Relaxed crystal structures

CdAl2S4 (I-4), relaxed in r2SCAN+D4:
{"group": "I-4", "cell": {"a": 5.566, "c": 10.11}, "sites": [["Cd", "2a", 0, 0, 0], ["Al", "2b", 0, 0, 0.5], ["Al", "2c", 0, 0.5, 0.25], ["S", "8g", 0.2658, 0.2775, 0.1349]]}

AgAlS2 (I-42d), relaxed in r2SCAN+D4:
{"group": "I-42d", "cell": {"a": 5.711, "c": 10.287}, "sites": [["Ag", "4a", 0, 0, 0], ["Al", "4b", 0, 0, 0.5], ["S", "8d", 0.2944, 0.25, 0.125]]}

AuAlS2 (Ibam), relaxed in r2SCAN+D4:
{"group": "Ibam", "cell": {"a": 6.363, "b": 9.041, "c": 5.995}, "sites": [["Al", "4a", 0, 0, 0.25], ["Au", "4d", 0.5, 0, 0], ["S", "8j", 0.1877, 0.1362, 0]]}

AuAlS2 (R-3m), relaxed in r2SCAN+D4:
{"group": "R-3m", "cell": {"a": 3.52, "c": 21.399}, "sites": [["Au", "3a", 0, 0, 0], ["Al", "3b", 0, 0, 0.5], ["S", "6c", 0, 0, 0.1073]]}

AgAlS2 (Ibam), relaxed in r2SCAN+D4:
{"group": "Ibam", "cell": {"a": 6.649, "b": 8.324, "c": 5.973}, "sites": [["Al", "4a", 0, 0, 0.25], ["Ag", "4d", 0.5, 0, 0], ["S", "8j", 0.1823, 0.1443, 0]]}

HgAlS2 (C2/m), relaxed in r2SCAN+D4:
{"group": "I2/m", "cell": {"a": 9.102, "b": 5.907, "c": 7.188, "beta": 77.88}, "sites": [["Al", "4g", 0, 0.2565, 0], ["Hg", "4i", 0.3546, 0, 0.0332], ["S", "4i", 0.0844, 0, 0.1936], ["S", "4i", 0.6812, 0, 0.3719]]}

Hg3Al2S4 (C2/m), relaxed in r2SCAN+D4:
{"group": "I2/m", "cell": {"a": 11.702, "b": 5.895, "c": 7.181, "beta": 60.03}, "sites": [["Al", "4g", 0, 0.2561, 0], ["Hg", "4i", 0.2502, 0, 0.1028], ["Hg", "2d", 0.5, 0, 0], ["S", "4i", 0.0056, 0, 0.2359], ["S", "4i", 0.6678, 0, 0.383]]}

GaAlS2 (C2/m), relaxed in r2SCAN:
{"group": "I2/m", "cell": {"a": 10.168, "b": 5.896, "c": 6.649, "beta": 76.35}, "sites": [["Al", "4g", 0, 0.2481, 0], ["Ga", "4i", 0.3454, 0, 0.0421], ["S", "4i", 0.076, 0, 0.2055], ["S", "4i", 0.6613, 0, 0.3464]]}

CdAlS2 (C2/m), relaxed in r2SCAN+D4:
{"group": "I2/m", "cell": {"a": 9.194, "b": 5.871, "c": 7.437, "beta": 77.28}, "sites": [["Al", "4g", 0, 0.2498, 0], ["Cd", "4i", 0.3621, 0, -0.0226], ["S", "4i", 0.0929, 0, 0.1782], ["S", "4i", 0.6788, 0, 0.3685]]}

AlGeS3 (R-3), relaxed in r2SCAN+D4:
{"group": "R-3", "cell": {"a": 6.037, "c": 18.9}, "sites": [["Al", "6c", 0, 0, 0.3338], ["Ge", "6c", 0, 0, 0.0609], ["S", "18f", 0.3648, 0.0016, 0.0808]]}

HgAl2S4 (I-4), relaxed in r2SCAN+D4:
{"group": "I-4", "cell": {"a": 5.546, "c": 10.189}, "sites": [["Hg", "2a", 0, 0, 0], ["Al", "2b", 0, 0, 0.5], ["Al", "2c", 0, 0.5, 0.25], ["S", "8g", 0.2688, 0.2777, 0.1362]]}
